Relaxed structures from a DFT study of the gas-phase ligand exchange AlH(CH3)2 + AlH(CH3)2 → AlH2(CH3) + Al(CH3)3

They can include metastable forms and fragments. Learned potentials proposed many of the starting structures.

The reactants' complex (2 Al, 4 C and 14 H atoms, singlet), relaxed in ωB97X-D3(BJ):
20
pbc="F F F"
Al -0.217 1.102 -0.648
C 0.904 2.622 -0.165
H 1.624 2.369 0.63
H 0.297 3.47 0.195
H 1.482 2.985 -1.032
C -1.627 1.05 -1.993
H -1.235 1.297 -2.994
H -2.101 0.057 -2.059
H -2.422 1.782 -1.769
H 0.778 -0.318 -0.803
Al 0.217 -1.102 0.647
C -0.903 -2.622 0.165
H -1.484 -2.983 1.031
H -0.296 -3.472 -0.191
H -1.621 -2.371 -0.633
C 1.626 -1.049 1.993
H 1.234 -1.296 2.994
H 2.421 -1.781 1.77
H 2.1 -0.056 2.058
H -0.778 0.318 0.803
